Relaxed structures: RbH2SeI

In RbH2SeI, one Rb atom in 8 was replaced by Na or K. All runs used one cell of 40 atoms, in which the atoms and the lattice relaxed.

RbH2SeI (Pmma), relaxed in HSE06:
{"group": "Pmma", "cell": {"a": 10.246, "b": 5.197, "c": 6.666}, "sites": [["H", "4k", 0.25, 0.203, 0.5483], ["I", "2f", 0.25, 0.5, 0.9104], ["Rb", "2a", 0, 0, 0], ["Se", "2e", 0.25, 0, 0.3935]]}

Na substituting for Rb in RbH2SeI (Pmma), 1 in 8, relaxed in HSE06:
{"group": "C2/m", "cell": {"a": 13.43, "b": 20.512, "c": 11.845, "beta": 122.1}, "sites": [["H", "8j", 0.1442, 0.4488, 0.7498], ["H", "8j", 0.1467, 0.2017, 0.7459], ["H", "8j", 0.1481, 0.3048, 0.7489], ["H", "8j", 0.152, 0.0514, 0.792], ["I", "8j", 0.162, 0.1194, 0.2309], ["I", "8j", 0.1793, 0.3756, 0.2501], ["Na", "2a", 0, 0, 0], ["Rb", "2b", 0, 0.5, 0], ["Rb", "4f", 0.25, 0.25, 0.5], ["Rb", "4g", 0, 0.251, 0], ["Rb", "4i", 0.2409, 0, 0.493], ["Se", "4i", 0.0627, 0.5, 0.7398], ["Se", "4i", 0.0719, 0, 0.7846], ["Se", "8j", 0.0687, 0.2533, 0.7429]]}

Na substituting for Rb in RbH2SeI (Pmma), 1 in 8, relaxed in PBEsol (doubtful: it relaxed to a cell whose proportions differ from the given one's by over 8%):
{"group": "C2/m", "cell": {"a": 12.185, "b": 20.523, "c": 11.26, "beta": 117.85}, "sites": [["H", "8j", 0.1644, 0.4482, 0.7499], ["H", "8j", 0.1655, 0.0519, 0.7768], ["H", "8j", 0.1658, 0.1999, 0.7445], ["H", "8j", 0.1677, 0.3043, 0.7483], ["I", "8j", 0.1485, 0.1214, 0.2284], ["I", "8j", 0.1634, 0.3767, 0.2514], ["Na", "2a", 0, 0, 0], ["Rb", "2b", 0, 0.5, 0], ["Rb", "4f", 0.25, 0.25, 0.5], ["Rb", "4g", 0, 0.2532, 0], ["Rb", "4i", 0.2481, 0, 0.4891], ["Se", "4i", 0.0711, 0.5, 0.7339], ["Se", "4i", 0.077, 0, 0.7732], ["Se", "8j", 0.0762, 0.2523, 0.7367]]}

Na substituting for Rb in RbH2SeI (Pmma), 1 in 8, relaxed in r2SCAN:
{"group": "C2/m", "cell": {"a": 13.105, "b": 20.522, "c": 11.647, "beta": 120.98}, "sites": [["H", "8j", 0.1475, 0.4488, 0.7481], ["H", "8j", 0.1505, 0.2015, 0.7445], ["H", "8j", 0.151, 0.3045, 0.7469], ["H", "8j", 0.1576, 0.0514, 0.7927], ["I", "8j", 0.1568, 0.1202, 0.2294], ["I", "8j", 0.1728, 0.3761, 0.2504], ["Na", "2a", 0, 0, 0], ["Rb", "2b", 0, 0.5, 0], ["Rb", "4f", 0.25, 0.25, 0.5], ["Rb", "4g", 0, 0.252, 0], ["Rb", "4i", 0.2423, 0, 0.4912], ["Se", "4i", 0.0635, 0.5, 0.7367], ["Se", "4i", 0.0752, 0, 0.7844], ["Se", "8j", 0.0695, 0.2529, 0.7402]]}

K substituting for Rb in RbH2SeI (Pmma), 1 in 8, relaxed in HSE06 (doubtful):
{"group": "C2/m", "cell": {"a": 13.389, "b": 20.724, "c": 12.1, "beta": 122.67}, "sites": [["H", "8j", 0.1476, 0.4492, 0.7497], ["H", "8j", 0.1489, 0.2001, 0.7486], ["H", "8j", 0.1492, 0.302, 0.7495], ["H", "8j", 0.1499, 0.0509, 0.7591], ["I", "8j", 0.1661, 0.1232, 0.2439], ["I", "8j", 0.1718, 0.3751, 0.2501], ["K", "2a", 0, 0, 0], ["Rb", "2b", 0, 0.5, 0], ["Rb", "4f", 0.25, 0.25, 0.5], ["Rb", "4g", 0, 0.2502, 0], ["Rb", "4i", 0.2471, 0, 0.4978], ["Se", "4i", 0.0687, 0.5, 0.7461], ["Se", "4i", 0.0723, 0, 0.7582], ["Se", "8j", 0.0713, 0.251, 0.7475]]}

K substituting for Rb in RbH2SeI (Pmma), 1 in 8, relaxed in PBEsol (doubtful: it relaxed to a cell whose proportions differ from the given one's by over 8%):
{"group": "C2/m", "cell": {"a": 12.029, "b": 20.8, "c": 11.574, "beta": 119.49}, "sites": [["H", "8j", 0.17, 0.4487, 0.7484], ["H", "8j", 0.1718, 0.1991, 0.7479], ["H", "8j", 0.1721, 0.3021, 0.7489], ["H", "8j", 0.1722, 0.0514, 0.756], ["I", "8j", 0.1474, 0.1238, 0.2434], ["I", "8j", 0.1522, 0.3753, 0.2505], ["K", "2a", 0, 0, 0], ["Rb", "2b", 0, 0.5, 0], ["Rb", "4f", 0.25, 0.25, 0.5], ["Rb", "4g", 0, 0.2507, 0], ["Rb", "4i", 0.248, 0, 0.4967], ["Se", "4i", 0.0795, 0.5, 0.7431], ["Se", "4i", 0.0836, 0, 0.755], ["Se", "8j", 0.0826, 0.2506, 0.7452]]}

K substituting for Rb in RbH2SeI (Pmma), 1 in 8, relaxed in r2SCAN:
{"group": "C2/m", "cell": {"a": 12.826, "b": 20.942, "c": 11.805, "beta": 121.01}, "sites": [["H", "8j", 0.1594, 0.4496, 0.749], ["H", "8j", 0.1614, 0.3012, 0.749], ["H", "8j", 0.1617, 0.2003, 0.7485], ["H", "8j", 0.1629, 0.0504, 0.7587], ["I", "8j", 0.151, 0.1234, 0.2432], ["I", "8j", 0.1557, 0.3752, 0.2501], ["K", "2a", 0, 0, 0], ["Rb", "2b", 0, 0.5, 0], ["Rb", "4f", 0.25, 0.25, 0.5], ["Rb", "4g", 0, 0.2504, 0], ["Rb", "4i", 0.2474, 0, 0.4973], ["Se", "4i", 0.0763, 0.5, 0.7436], ["Se", "4i", 0.0813, 0, 0.7565], ["Se", "8j", 0.0795, 0.2506, 0.7456]]}
